Relaxed structures: Fm-3m Pt(100) on Pnma FeB(210)

4 cells of Pt(100) on 1 of FeB(210), with [001] along [001]; the film is strained by +3.4% and +1.7% in the plane and −4.2% along its normal. The learned potential PET-MAD placed the film on the substrate, for up to three pairs of terminations. DFT then relaxed up to 6 Å on each side of the interface, with the rest of the substrate held and the rest of the film rigid, and the same atoms of each slab alone.

The interface (B24Fe24Pt24), relaxed in r2SCAN+rVV10:
72
Lattice="4.0674 0 0 0 8.0003 0 0 0 35.84" pbc="T T F"
B 1.568 3.647 7.001
B 0.466 7.647 7.001
Fe 1.55 1.514 7.143
Fe 0.484 5.514 7.143
Fe 3.583 3.109 7.573
Fe 2.518 7.109 7.573
B 3.602 0.977 7.715
B 2.499 4.977 7.715
B 0.466 1.772 8.998
B 1.568 5.772 8.998
Fe 1.55 3.639 9.139
Fe 0.484 7.639 9.139
Fe 2.518 1.234 9.57
Fe 3.583 5.234 9.57
B 3.602 3.102 9.711
B 2.499 7.102 9.711
B 0.466 3.897 10.994
B 1.568 7.897 10.994
Fe 0.484 1.764 11.135
Fe 1.55 5.764 11.135
Fe 2.518 3.36 11.566
Fe 3.583 7.36 11.566
B 2.499 1.227 11.707
B 3.602 5.227 11.707
B 1.568 2.022 12.99
B 0.466 6.022 12.99
Fe 0.484 3.889 13.131
Fe 1.55 7.89 13.131
Fe 3.576 1.478 13.561
Fe 2.525 5.478 13.561
B 2.513 3.346 13.705
B 3.588 7.347 13.705
B 0.473 0.131 14.974
B 1.561 4.131 14.974
Fe 1.562 1.995 15.126
Fe 0.472 5.995 15.126
Fe 3.597 3.586 15.585
Fe 2.505 7.586 15.585
B 3.63 1.456 15.691
B 2.472 5.456 15.691
B 0.494 2.225 17.031
B 1.54 6.225 17.031
Fe 0.479 0.091 17.091
Fe 1.555 4.091 17.09
Fe 2.529 1.699 17.436
Fe 3.573 5.699 17.436
B 3.656 3.576 17.76
B 2.447 7.576 17.759
Pt 0.826 2.367 19.2
Pt 1.21 6.368 19.2
Pt 3.221 0.283 19.501
Pt 2.881 4.283 19.501
Pt 1.092 0.267 21.343
Pt 2.999 2.258 21.337
Pt 0.943 4.267 21.343
Pt 3.103 6.258 21.337
Pt 3.079 0.254 23.231
Pt 1.004 2.253 23.231
Pt 3.023 4.254 23.231
Pt 1.03 6.254 23.231
Pt 1.017 0.251 25.08
Pt 3.051 2.251 25.08
Pt 1.017 4.251 25.08
Pt 3.051 6.251 25.08
Pt 3.052 0.251 26.96
Pt 1.019 2.251 26.96
Pt 3.052 4.251 26.96
Pt 1.019 6.251 26.96
Pt 1.019 0.252 28.793
Pt 3.052 2.252 28.793
Pt 1.019 4.252 28.793
Pt 3.052 6.253 28.793

The strained slab of Fm-3m Pt(100) alone (Pt24), relaxed in r2SCAN+rVV10:
24
Lattice="4.0674 0 0 0 8.0003 0 0 0 22.4" pbc="T T F"
Pt 3.049 0.201 6.611
Pt 1.015 2.201 6.611
Pt 3.049 4.201 6.611
Pt 1.015 6.201 6.611
Pt 1.015 0.201 8.422
Pt 3.049 2.201 8.422
Pt 1.014 4.201 8.422
Pt 3.048 6.202 8.422
Pt 3.049 0.201 10.274
Pt 1.015 2.201 10.274
Pt 3.048 4.201 10.274
Pt 1.014 6.201 10.274
Pt 1.015 0.201 12.14
Pt 3.048 2.201 12.14
Pt 1.015 4.201 12.14
Pt 3.048 6.201 12.14
Pt 3.05 0.201 14.02
Pt 1.016 2.201 14.02
Pt 3.05 4.201 14.02
Pt 1.016 6.201 14.02
Pt 1.016 0.203 15.853
Pt 3.05 2.203 15.853
Pt 1.016 4.203 15.853
Pt 3.05 6.203 15.853
